Relaxed structures: amorphous SiO2/HfO2 with an oxide layer of 75% Yb and 25% Nb

Each slab has the added oxide between SiO2 below and HfO2 above. Learned potentials melted, quenched and relaxed it. DFT then relaxed only its middle, for up to 12 steps.

A slab (Hf24Nb2O110Si24Yb6), relaxed in r2SCAN:
166
Lattice="10.5 0 0 0 10.5 0 0 0 29" pbc="T T F"
O 6.755 5.609 5.199
O 3.919 6.022 5.189
O 9.316 6.219 5.206
O 10.026 8.776 5.205
O 8.464 3.611 5.373
O 1.366 6.71 5.372
O 8.96 0.891 5.588
Si 8.218 5.173 5.772
Si 10.4 7.28 5.773
O 2.693 2.35 5.886
O 5.055 3.831 5.94
Si 5.292 5.45 5.872
O 0.951 0.298 6.053
Si 9.948 10.167 6.056
Si 2.692 6.386 6.223
Si 8.991 2.382 6.292
O 4.995 1.237 6.58
Si 4.161 2.634 6.558
O 0.071 2.704 6.565
Si 1.38 1.749 6.651
O 3.12 7.67 7.117
O 5.401 6.365 7.239
O 5.299 9.043 7.192
O 2.547 5.173 7.317
O 8.339 5.241 7.391
O 10.437 7.407 7.404
O 8.08 2.36 7.646
O 9.418 9.768 7.554
Si 5.199 0.071 7.706
Si 4.609 7.704 7.775
O 3.86 3.095 8.08
O 1.715 1.569 8.215
O 6.625 0.3 8.414
Si 9.597 8.398 8.404
Si 3.162 4.442 8.644
O 3.906 0.121 8.685
O 8.208 7.57 8.673
Si 8.342 5.941 8.832
Si 7.437 1.616 8.936
Si 2.545 0.681 9.267
O 4.256 5.303 9.386
O 4.877 7.717 9.366
O 6.336 2.677 9.545
O 6.824 5.759 9.521
O 1.761 9.831 9.617
O 2.218 3.967 9.877
O 10.273 8.364 9.882
Si 5.372 6.281 10.003
O 8.517 1.184 10.052
O 9.172 5.29 10.061
O 2.752 1.486 10.64
Si 0.96 9.048 10.734
Si 6.03 2.883 11.134
Si 2.855 3.04 11.068
O 4.441 3.315 11.412
Si 8.469 4.968 11.54
O 5.233 6.334 11.588
O 1.954 8.038 11.576
O 7.121 4.036 11.65
O 0.254 10.051 11.808
O 6.434 1.544 11.9
Yb 8.36 0.809 12.056
O 9.702 4.127 12.211
O 1.809 3.234 12.296
O 8.147 6.291 12.441
Si 0.328 3.265 12.955
O 10.155 1.768 13.121
Si 2.295 7.62 13.108
O 1.756 6.113 13.385
Yb 5.85 6.597 13.476
O 6.712 8.56 13.538
O 2.454 0.819 13.695
Nb 0.62 10.405 13.745
O 3.782 7.756 13.78
O 9.301 9.674 13.946
O 1.424 8.673 14.039
O 7.301 0.685 14.123
Yb 8.772 7.47 14.077
O 0.621 3.954 14.411
Si 6.56 9.815 14.522
Si 0.955 5.522 14.702
O 4.67 2.551 14.818
O 5 9.974 14.953
Nb 3.62 1.044 15.104
O 10.215 6.414 15.066
O 7.341 6.443 15.173
O 0.228 0.582 15.488
Hf 8.714 0.674 15.638
O 4.793 6.2 15.618
Yb 3.867 4.249 15.94
O 2.016 5.553 15.945
Hf 4.056 8.156 15.863
O 7.349 9.509 15.95
O 2.987 9.924 16.235
O 7.956 2.357 16.303
O 2.668 2.219 16.365
Yb 6.697 6.146 17.088
O 2.941 7.598 17.447
O 5.444 4.13 17.494
O 5.428 8.141 17.464
O 8.771 0.092 17.575
O 0.377 4.26 17.82
O 0.362 7.727 17.787
Yb 1.593 9.498 17.759
O 5.931 0.836 17.903
Hf 6.97 2.758 17.916
O 2.925 4.393 17.921
O 0.742 0.903 18.013
Hf 1.561 6.052 17.985
Hf 1.66 2.654 18.064
Hf 7.073 9.463 18.104
O 7.927 4.633 18.224
O 7.962 7.601 18.158
O 3.249 9.678 19.123
O 8.438 2.354 19.245
Hf 4.218 7.8 19.222
Hf 9.673 0.715 19.304
Hf 4.506 0.756 19.343
O 3.211 2.277 19.25
Hf 9.528 4.165 19.291
Hf 4.374 4.364 19.31
Hf 9.568 7.927 19.316
O 2.905 6.231 19.539
O 5.497 6.078 19.599
O 0.021 6.029 19.695
O 8.357 9.606 19.707
O 0.391 2.608 19.812
O 5.665 2.691 19.764
O 5.681 9.449 19.761
O 0.397 9.493 19.756
O 4.446 0.798 21.403
O 9.696 0.803 21.401
O 4.45 4.299 21.404
O 9.7 4.304 21.402
O 4.452 7.804 21.406
O 9.703 7.796 21.404
O 1.721 0.797 21.597
O 6.971 0.799 21.6
O 1.725 4.299 21.599
O 6.975 4.3 21.598
O 1.73 7.798 21.597
O 6.977 7.797 21.599
Hf 0.607 2.549 21.884
Hf 5.857 2.549 21.887
Hf 0.609 6.049 21.888
Hf 5.861 6.048 21.888
Hf 0.61 9.546 21.884
Hf 5.858 9.547 21.888
Hf 3.192 0.797 22.986
Hf 8.442 0.799 22.985
Hf 3.192 4.296 22.987
Hf 8.444 4.299 22.987
Hf 3.196 7.797 22.989
Hf 8.446 7.797 22.988
O 2.043 2.546 23.413
O 4.484 2.548 23.356
O 7.294 2.55 23.415
O 9.734 2.551 23.353
O 2.046 6.048 23.417
O 4.487 6.046 23.357
O 7.297 6.048 23.416
O 9.738 6.048 23.359
O 2.045 9.546 23.413
O 4.487 9.549 23.361
O 7.296 9.547 23.414
O 9.736 9.55 23.352

A slab (Hf24Nb2O110Si24Yb6), relaxed in r2SCAN:
166
Lattice="10.5 0 0 0 10.5 0 0 0 29" pbc="T T F"
O 10.09 9.16 5.136
O 9.346 1.275 5.22
O 10.116 6.56 5.205
O 9.196 4.045 5.351
O 2.081 8.043 5.445
Si 0.441 7.893 5.717
O 7.469 5.895 5.886
Si 9.2 10.285 5.912
Si 9.087 5.543 5.997
O 4.703 9.292 6.035
O 7.614 9.796 6.008
Si 9.341 2.633 6.141
O 5.853 1.203 6.202
O 4.55 5.86 6.192
Si 3.198 8.731 6.517
Si 6.062 10.117 6.547
O 5.995 3.833 6.663
Si 6.083 5.442 6.659
O 0.166 2.857 7.043
Si 6.465 2.39 7.145
O 8.076 2.392 7.12
O 2.293 9.936 7.112
O 10.027 10.475 7.317
Si 3.392 6.002 7.394
O 0.282 7.858 7.359
O 1.754 5.787 7.46
O 9.614 5.577 7.573
O 3.493 7.612 7.67
Si 1.002 10.329 8.011
O 6.267 6.156 8.102
Si 0.398 6.431 8.169
O 6.15 9.936 8.164
O 3.85 4.76 8.363
O 1.461 1.271 8.592
Si 0.568 2.601 8.585
O 6.029 2.026 8.663
Si 6.574 0.564 9.235
O 1.547 3.723 9.262
O 0.942 9.336 9.26
O 8.164 0.541 9.457
O 9.833 2.474 9.648
Si 2.907 4.505 9.671
Si 6.07 6.641 9.66
O 0.154 6.515 9.758
O 7.212 7.775 10.051
O 2.862 5.999 10.187
O 4.923 7.74 10.436
Si 9.138 1.296 10.538
O 5.918 5.336 10.627
O 5.965 10.38 10.604
O 3.848 3.586 10.699
Si 1.037 9.767 10.802
Si 6.188 8.727 10.964
O 10.33 0.316 11.077
O 2.477 10.313 11.226
Si 0.246 6.771 11.387
O 0.879 8.326 11.542
Si 4.949 4.44 11.566
O 8.222 1.6 11.818
Yb 2.984 7.342 11.807
O 1.362 6.013 12.22
O 9.339 6.755 12.167
O 5.799 3.431 12.517
O 6.487 8.908 12.503
Yb 2.569 1.352 12.646
O 4.057 5.339 12.66
Yb 6.832 0.454 12.857
O 4.604 1.27 13.315
O 2.236 3.36 13.257
O 9.105 4.538 13.602
O 1.061 0.339 13.652
Si 9.227 6.136 13.697
Si 3.17 4.5 13.828
O 3.309 8.039 13.763
Si 5.287 2.648 13.884
O 7.868 6.724 14.358
O 8.247 0.062 14.512
O 6.589 2.016 14.619
O 4.331 3.663 14.7
O 10.422 6.625 14.724
Nb 10.169 0.14 14.852
O 2.635 5.67 14.872
Yb 8.448 3.278 15.023
Si 3.506 7.195 15.08
O 4.989 6.687 15.314
O 10.198 1.78 15.785
Hf 6.798 6.512 15.936
O 10.491 9.279 15.985
O 7.051 4.437 16.081
Hf 0.972 5.956 16.229
O 10.288 4.386 16.271
Yb 7.005 0.277 16.435
O 2.8 7.72 16.451
O 7.079 8.533 16.553
O 8.073 2.101 17.08
Hf 10.15 2.887 17.574
O 2.099 4.875 17.706
O 5.092 2.254 17.816
O 7.407 6.29 17.842
O 5.206 10.126 17.825
O 1.651 2.308 17.942
Hf 6.764 3.606 18.003
O 4.988 4.764 18.023
O 0.619 6.921 17.976
O 8.386 10.105 17.996
Yb 10.363 8.925 18.077
O 1.8 9.932 18.087
O 5.227 7.614 18.192
Hf 3.544 8.778 18.193
Hf 3.425 3.388 18.305
O 8.72 4.082 18.434
Nb 7.094 8.38 18.569
O 8.896 7.775 19.098
O 10.184 1.875 19.365
Hf 1.648 5.862 19.44
Hf 1.602 0.85 19.485
Hf 5.127 0.864 19.475
O 6.906 1.948 19.531
Hf 8.477 5.795 19.543
Hf 5.077 6.089 19.54
O 3.147 7.229 19.454
Hf 8.521 0.802 19.63
O 3.39 1.944 19.745
O 6.727 4.645 19.949
O 3.521 9.926 19.943
O 3.299 4.638 19.985
O 10.395 5.049 20.025
O 6.813 9.886 20.003
O 10.387 9.986 19.996
O 6.727 7.167 20.111
O 1.585 0.601 21.643
O 5.097 0.596 21.647
O 8.597 0.6 21.645
O 1.58 5.848 21.64
O 5.096 5.845 21.642
O 8.585 5.851 21.643
O 1.586 3.325 21.834
O 5.089 3.319 21.831
O 8.586 3.324 21.836
O 1.591 8.575 21.829
O 5.094 8.572 21.835
O 8.592 8.573 21.84
Hf 3.337 4.438 22.121
Hf 6.838 4.442 22.126
Hf 10.335 4.443 22.124
Hf 3.342 9.691 22.126
Hf 6.845 9.691 22.129
Hf 10.342 9.695 22.127
Hf 1.587 1.858 23.225
Hf 5.09 1.857 23.226
Hf 8.589 1.857 23.226
Hf 1.588 7.108 23.22
Hf 5.091 7.105 23.223
Hf 8.591 7.105 23.227
O 3.339 0.566 23.594
O 6.846 0.567 23.598
O 10.342 0.567 23.6
O 3.338 5.816 23.585
O 6.84 5.816 23.599
O 10.335 5.817 23.596
O 3.338 3.007 23.651
O 6.835 3.008 23.655
O 10.337 3.009 23.653
O 3.339 8.255 23.651
O 6.839 8.257 23.657
O 10.345 8.258 23.653

A slab (Hf24Nb2O110Si24Yb6), relaxed in r2SCAN:
166
Lattice="10.5 0 0 0 10.5 0 0 0 29" pbc="T T F"
O 8.869 8.301 5.107
O 10.175 5.834 5.229
O 0.759 0.532 5.365
O 0.396 3.266 5.41
O 6.502 7.397 5.355
O 6.655 10.052 5.357
O 6.299 2.237 5.494
O 8.28 4 5.509
O 0.887 8.255 5.669
Si 10.03 7.358 5.795
Si 7.415 8.677 5.752
Si 9.808 4.388 5.903
O 5.803 4.938 5.907
Si 6.811 3.659 6.101
Si 0.844 1.93 6.215
Si 6.358 0.833 6.339
Si 0.954 9.727 6.351
Si 6.037 6.415 6.55
O 2.39 1.992 6.778
O 2.43 9.941 7.019
O 4.859 0.7 7.055
O 7.738 0.859 7.237
O 4.779 7.23 7.192
O 10.222 1.77 7.415
O 9.678 7.114 7.359
O 7.6 8.695 7.394
O 10.159 9.803 7.373
Si 3.263 0.778 7.489
O 9.866 4.404 7.518
O 6.827 3.411 7.697
O 7.197 6.24 7.708
Si 9.21 0.554 7.884
Si 8.287 7.394 8.127
O 2.878 5.903 8.259
O 4.265 3.652 8.516
Si 3.914 7.117 8.535
O 1.588 3.845 8.846
Si 5.844 3.316 9.003
Si 10.497 4.157 8.977
O 3.265 0.946 9.077
Si 3.01 4.5 9.075
O 3.144 8.356 9.253
O 8.73 0.511 9.451
O 6.266 1.854 9.586
O 5.035 6.776 9.704
O 8.563 7.566 9.691
O 10.101 5.486 9.753
O 10.095 2.971 10.02
O 6.044 4.404 10.231
Si 7.359 0.838 10.307
O 0.676 7.702 10.3
Si 9.818 6.862 10.496
Si 2.798 0.728 10.625
O 3.464 4.873 10.602
Si 2.041 8.47 10.551
O 1.688 10.033 10.598
Si 4.969 5.499 10.818
O 6.572 10.013 10.823
O 1.956 2.03 11.062
Yb 5.009 8.575 11.191
Si 0.536 2.742 11.351
O 4.066 0.297 11.518
O 7.624 1.554 11.761
O 2.941 7.995 11.79
O 0.935 4.207 11.978
O 9.4 6.685 12.003
O 5.123 6.309 12.165
O 10.129 1.952 12.417
Yb 5.89 0.606 12.871
O 8.39 4.482 13.053
O 5.126 8.856 13.235
Nb 8.501 2.61 13.309
Si 1.614 4.414 13.434
Si 8.749 6.1 13.384
O 2.859 3.333 13.729
O 7.525 7.081 13.733
O 2.034 5.907 13.827
Yb 3.695 7.198 13.789
O 6.645 2.386 13.916
O 7.098 10.265 14.34
O 9.816 6.06 14.531
O 0.701 3.717 14.633
Hf 6.496 8.462 14.722
O 9.04 1.891 15.003
Si 2.04 2.8 15.082
O 1.778 1.25 15.251
O 2.526 8.17 15.321
O 5.351 6.414 15.376
Yb 0.802 6.876 15.641
O 10.143 8.77 15.747
Yb 0.054 0.324 15.933
Yb 7.106 2.271 16.038
O 4.907 9.114 16.044
O 5.389 3.551 16.334
O 2.593 3.535 16.398
O 7.857 4.274 16.399
O 7.311 8.455 16.561
Nb 5.952 5.233 16.729
Hf 3.085 8.77 17.13
O 9.913 6.609 17.432
Hf 9.08 8.536 17.413
O 6.841 0.851 17.566
O 2.132 6.696 17.578
O 1.419 9.873 17.57
O 9.334 0.047 17.701
Hf 5.925 9.576 17.734
O 4.091 0.05 17.986
Hf 9.054 4.647 18.034
Hf 2.646 4.384 18.113
O 4.474 5.436 18.093
O 7.345 5.913 18.124
O 0.605 4.548 18.333
O 4.641 8.139 18.452
O 8.466 2.859 18.733
O 7.434 8.805 19.004
O 3.508 2.931 19.053
Hf 0.742 6.595 19.237
Hf 8.007 1.04 19.284
O 9.989 8.235 19.323
Hf 0.82 9.805 19.498
Hf 4.095 1.204 19.602
O 2.115 8.165 19.634
Hf 4.033 6.786 19.682
Hf 7.659 6.998 19.78
O 6.025 0.549 20.026
O 2.452 5.542 20.041
O 9.297 5.709 19.955
O 9.606 0.287 20.19
O 2.407 0.351 20.173
O 5.903 6.163 20.23
O 0.69 1.661 21.771
O 4.194 1.656 21.77
O 7.699 1.66 21.774
O 0.694 6.912 21.783
O 4.196 6.907 21.779
O 7.702 6.909 21.779
O 0.697 4.384 21.979
O 4.194 4.38 21.968
O 7.699 4.383 21.974
O 0.698 9.631 21.971
O 4.199 9.629 21.965
O 7.702 9.632 21.968
Hf 2.449 0.246 22.25
Hf 5.95 0.247 22.254
Hf 9.449 0.251 22.257
Hf 2.447 5.498 22.266
Hf 5.946 5.497 22.26
Hf 9.448 5.5 22.267
Hf 0.696 2.909 23.361
Hf 4.194 2.909 23.356
Hf 7.696 2.911 23.36
Hf 0.699 8.165 23.366
Hf 4.2 8.163 23.36
Hf 7.701 8.163 23.361
O 2.444 1.615 23.721
O 5.946 1.616 23.727
O 9.446 1.618 23.731
O 2.449 6.87 23.737
O 5.951 6.867 23.731
O 9.448 6.87 23.741
O 2.448 4.057 23.793
O 5.943 4.058 23.783
O 9.446 4.06 23.793
O 2.451 9.312 23.784
O 5.95 9.309 23.782
O 9.45 9.314 23.788

A slab (Hf24Nb2O110Si24Yb6), relaxed in r2SCAN:
166
Lattice="10.5 0 0 0 10.5 0 0 0 29" pbc="T T F"
O 4.819 0.511 5.154
O 2.461 5.691 5.317
O 5.513 8.206 5.306
O 1.726 8.403 5.421
O 7.354 10.024 5.422
O 10.147 10.12 5.394
O 2.208 0.648 5.482
O 3.628 3.132 5.508
O 5.112 5.533 5.495
O 7.657 6.452 5.459
O 10.402 6.494 5.688
Si 5.764 9.775 5.749
Si 3.611 1.467 5.83
Si 3.704 4.766 5.92
Si 6.106 6.777 5.898
Si 1.202 9.896 5.901
Si 1.471 6.856 5.955
Si 8.765 9.824 6.239
Si 8.962 6.721 6.43
O 8.879 8.307 6.835
O 8.666 0.412 7.428
O 3.866 1.414 7.431
O 5.441 9.821 7.356
O 3.632 4.993 7.541
O 6.324 6.992 7.503
O 1.096 9.805 7.505
O 8.414 3.063 7.576
O 1.766 6.825 7.564
O 8.94 5.704 7.709
Si 5.03 0.634 8.248
Si 7.987 1.631 8.225
O 6.371 1.542 8.298
Si 3.048 6.274 8.386
Si 8.961 4.293 8.506
O 4.09 7.516 8.584
Si 0.25 0.032 8.667
O 0.753 1.504 8.708
O 0.04 3.918 8.867
Si 5.628 7.024 8.935
O 5.628 5.519 9.534
O 8.626 1.473 9.656
Si 0.893 2.835 9.696
O 4.353 0.743 9.75
O 2.479 5.884 9.818
O 6.503 8.007 9.833
O 9.916 9.922 9.838
O 2.5 2.814 9.864
O 8.347 4.085 10.029
Si 3.787 2.081 10.582
O 5.004 3.162 10.57
Si 8.764 0.442 10.949
Si 5.404 4.684 10.925
O 0.022 2.653 11.04
O 7.339 10.139 10.961
Si 6.978 8.591 11.264
Si 9.008 3.321 11.393
Si 2.599 5.819 11.435
O 4.185 5.477 11.691
O 8.367 7.933 11.848
O 1.618 4.697 11.934
O 8.387 1.837 11.97
O 6.518 4.963 12.035
O 3.288 1.728 12.079
O 2.429 7.235 12.206
O 9.611 10.223 12.242
O 5.84 8.254 12.341
O 9.176 4.321 12.598
Si 9.373 8.681 12.887
O 0.184 7.846 13.137
Hf 5.813 6.467 13.212
Yb 0.485 4.312 13.609
Si 3.509 1.962 13.692
Si 1.688 7.435 13.657
Yb 8.887 0.903 14.028
O 5.052 2.034 13.996
O 10.45 2.261 14.183
O 4.288 6.362 14.317
O 8.731 9.176 14.285
O 2.662 3.285 14.352
O 2.61 0.865 14.542
O 1.506 6.029 14.459
O 7.198 6.639 14.603
O 2.318 8.495 14.661
O 7.391 0.62 15.477
Yb 3.267 5.134 15.545
Hf 1.274 2.077 15.593
O 5.31 4.338 15.839
Yb 5.989 2.238 15.861
O 0.685 3.958 16.049
Yb 7.436 9.056 16.022
O 0.449 0.312 16.1
O 8.042 3.947 16.127
Yb 2.589 9.836 16.122
Hf 6.822 5.548 16.223
O 4.339 0.932 16.606
O 5.765 7.556 16.565
Hf 9.635 4.204 17.339
O 8.593 6.152 17.47
O 3.381 6.062 17.595
O 9.044 9.143 17.652
O 1.612 1.85 17.76
O 9.425 2.207 17.823
O 1.16 9.04 17.905
O 6.488 9.517 17.929
O 6.393 1.984 18.026
O 3.853 9.106 17.979
Hf 10.318 0.413 18.108
O 0.617 5.705 18.078
O 6.026 5.602 18.158
Nb 4.86 7.221 18.237
Hf 5.099 0.402 18.339
Hf 10.131 7.468 18.325
O 3.412 3.801 19.114
O 8.783 4.142 19.231
Hf 2.196 5.62 19.349
Hf 7.721 2.325 19.438
O 8.775 0.453 19.523
Nb 2.343 2.346 19.47
Hf 7.491 5.646 19.528
Hf 2.397 9.149 19.504
Hf 7.668 9.294 19.513
O 3.461 0.646 19.56
O 3.431 7.325 19.732
O 8.734 7.466 19.726
O 6.144 7.508 19.84
O 0.942 0.335 19.867
O 0.959 7.464 19.921
O 1.059 3.828 19.959
O 6.278 0.366 20.055
O 6.464 3.904 20.062
O 2.166 2.166 21.573
O 7.419 2.167 21.591
O 2.162 5.665 21.572
O 7.414 5.67 21.59
O 2.168 9.179 21.574
O 7.423 9.176 21.591
O 4.893 2.168 21.783
O 10.137 2.166 21.777
O 4.888 5.67 21.777
O 10.134 5.665 21.773
O 4.894 9.171 21.782
O 10.139 9.168 21.779
Hf 0.754 0.418 22.059
Hf 6.008 0.419 22.076
Hf 0.75 3.916 22.056
Hf 6.004 3.919 22.073
Hf 0.749 7.417 22.055
Hf 6.003 7.419 22.074
Hf 3.413 2.168 23.163
Hf 8.671 2.164 23.173
Hf 3.412 5.668 23.161
Hf 8.668 5.664 23.172
Hf 3.416 9.171 23.162
Hf 8.673 9.166 23.174
O 2.123 0.423 23.534
O 2.119 3.919 23.53
O 7.373 3.917 23.547
O 2.12 7.42 23.524
O 7.373 7.419 23.547
O 4.563 0.418 23.596
O 7.377 0.419 23.552
O 9.82 0.415 23.594
O 4.559 3.921 23.591
O 9.816 3.915 23.591
O 4.558 7.419 23.592
O 9.816 7.413 23.589

A slab (Hf24Nb2O110Si24Yb6), relaxed in r2SCAN:
166
Lattice="10.5 0 0 0 10.5 0 0 0 29" pbc="T T F"
O 3.032 5.545 5.099
O 1.016 7.548 5.134
O 3.666 2.724 5.176
O 10.329 9.98 5.324
O 8.821 7.913 5.4
O 6.169 8.656 5.524
O 4.324 0.111 5.561
O 1.853 0.997 5.707
O 9.912 2.078 5.821
O 6.963 6.157 5.764
Si 2.386 6.914 5.781
O 3.54 8.05 5.762
Si 10.304 8.427 5.802
Si 3.625 4.202 5.865
Si 3.38 1.358 6.028
Si 0.332 0.782 6.143
Si 7.364 7.682 6.068
Si 4.714 9.126 6.105
O 5.187 4.408 6.233
O 7.902 3.769 6.252
O 10.488 4.592 6.544
Si 6.7 4.818 6.61
Si 9.413 3.357 6.688
O 2.556 3.998 7.089
O 1.871 6.428 7.265
O 10.494 8.426 7.433
Si 1.29 4.928 7.501
O 3.558 1.579 7.635
O 0.295 0.471 7.746
O 7.48 7.823 7.667
O 4.841 9.188 7.707
O 9.469 2.91 8.249
O 6.757 5.049 8.221
Si 10.331 9.633 8.522
O 4.723 3.605 8.849
Si 4.036 2.151 9.045
O 0.842 4.581 9.009
O 8.814 9.622 9.045
Si 7.648 8.505 9.102
O 4.524 6.276 9.212
Si 5.001 9.792 9.201
Si 5.531 4.946 9.308
O 4.95 0.872 9.493
Si 10.071 3.693 9.537
O 6.441 9.336 9.711
O 0.705 9.183 9.877
O 3.929 8.897 10.018
O 2.865 2.393 10.113
O 8.884 4.667 10.053
O 7.728 7.215 10.064
O 10.209 6.82 10.282
Si 3.893 7.311 10.302
Si 8.794 6.149 10.633
O 2.284 7.118 10.632
O 0.023 2.743 10.734
O 6.113 4.927 10.815
Si 0.801 7.859 10.854
Si 3.101 2.98 11.621
O 3.093 4.572 11.777
O 4.575 6.99 11.752
O 4.567 2.366 12.007
O 8.302 6.082 12.191
Si 0.323 2.343 12.288
O 1.929 2.33 12.529
Hf 6.182 5.874 12.534
O 0.633 7.714 12.487
O 10.121 0.964 12.694
Yb 2.646 6.311 12.785
O 6.956 1.47 13.123
Si 5.58 2.24 13.242
O 10.141 3.448 13.331
O 6.646 7.883 13.352
O 6.081 3.874 13.494
Yb 8.873 7.286 13.903
Yb 8.801 1.711 14.083
O 4.529 6.169 14.15
O 4.703 1.702 14.506
O 2.089 5.236 14.462
O 7.247 5.777 14.512
O 3.833 9.011 14.631
Nb 5.341 7.898 14.753
Si 6.735 4.329 14.991
Yb 0.309 4.397 15.185
O 8.01 3.425 15.432
O 9.925 6.387 15.487
O 8.479 8.701 15.601
O 6.034 9.806 15.596
Hf 4.085 0.287 15.696
O 10.314 2.289 15.803
O 2.171 0.59 15.925
Hf 3.522 5.041 15.897
O 8.209 0.804 16.04
O 5.471 4.113 15.968
Si 7.525 9.871 16.239
O 2.137 3.635 16.367
O 5.793 7.211 16.425
O 2.9 6.772 16.627
Hf 1.392 1.942 17.019
Hf 8.81 2.606 17.221
Yb 9.565 7.593 17.188
O 4.395 1.423 17.407
O 10.226 4.102 17.648
O 3.79 9.435 17.715
O 0.46 9.176 17.782
O 7.274 9.442 17.833
O 7.276 4.151 17.931
O 4.071 4.346 17.906
Hf 2.216 8.039 17.978
Hf 5.539 2.884 18.193
O 10.132 1.425 18.259
O 7.357 1.735 18.325
Yb 5.442 8.074 18.276
O 0.717 6.686 18.462
O 8.484 6.599 18.738
O 2.05 1.258 18.921
O 3.516 7.199 19.183
Hf 3.762 0.291 19.307
Hf 0.279 4.999 19.316
Nb 7.394 5.287 19.446
Hf 0.351 10.434 19.371
Hf 7.156 0.175 19.523
O 5.833 6.421 19.497
Hf 3.929 5.348 19.562
O 5.36 1.449 19.705
O 2.071 4.385 19.919
O 2.097 9.387 19.908
O 5.565 9.447 19.937
O 5.576 4.022 19.975
O 9.016 4.204 20.043
O 9.003 9.783 19.959
O 0.3 0.124 21.603
O 3.807 0.126 21.598
O 7.31 0.12 21.607
O 0.296 5.371 21.603
O 3.806 5.371 21.599
O 7.302 5.37 21.603
O 0.3 2.847 21.792
O 3.803 2.85 21.792
O 7.301 2.843 21.792
O 0.305 8.099 21.795
O 3.808 8.101 21.783
O 7.31 8.096 21.794
Hf 2.051 3.967 22.085
Hf 5.554 3.967 22.086
Hf 9.05 3.966 22.085
Hf 2.058 9.218 22.081
Hf 5.561 9.219 22.081
Hf 9.057 9.219 22.092
Hf 0.303 1.382 23.184
Hf 3.805 1.384 23.181
Hf 7.303 1.382 23.188
Hf 0.301 6.633 23.184
Hf 3.804 6.636 23.176
Hf 7.303 6.631 23.185
O 2.059 0.094 23.549
O 2.052 5.346 23.549
O 5.555 0.095 23.551
O 9.058 0.093 23.564
O 2.052 2.535 23.612
O 5.552 2.536 23.616
O 9.051 2.534 23.613
O 5.555 5.345 23.555
O 9.052 5.342 23.555
O 2.058 7.785 23.606
O 5.552 7.786 23.607
O 9.054 7.784 23.62
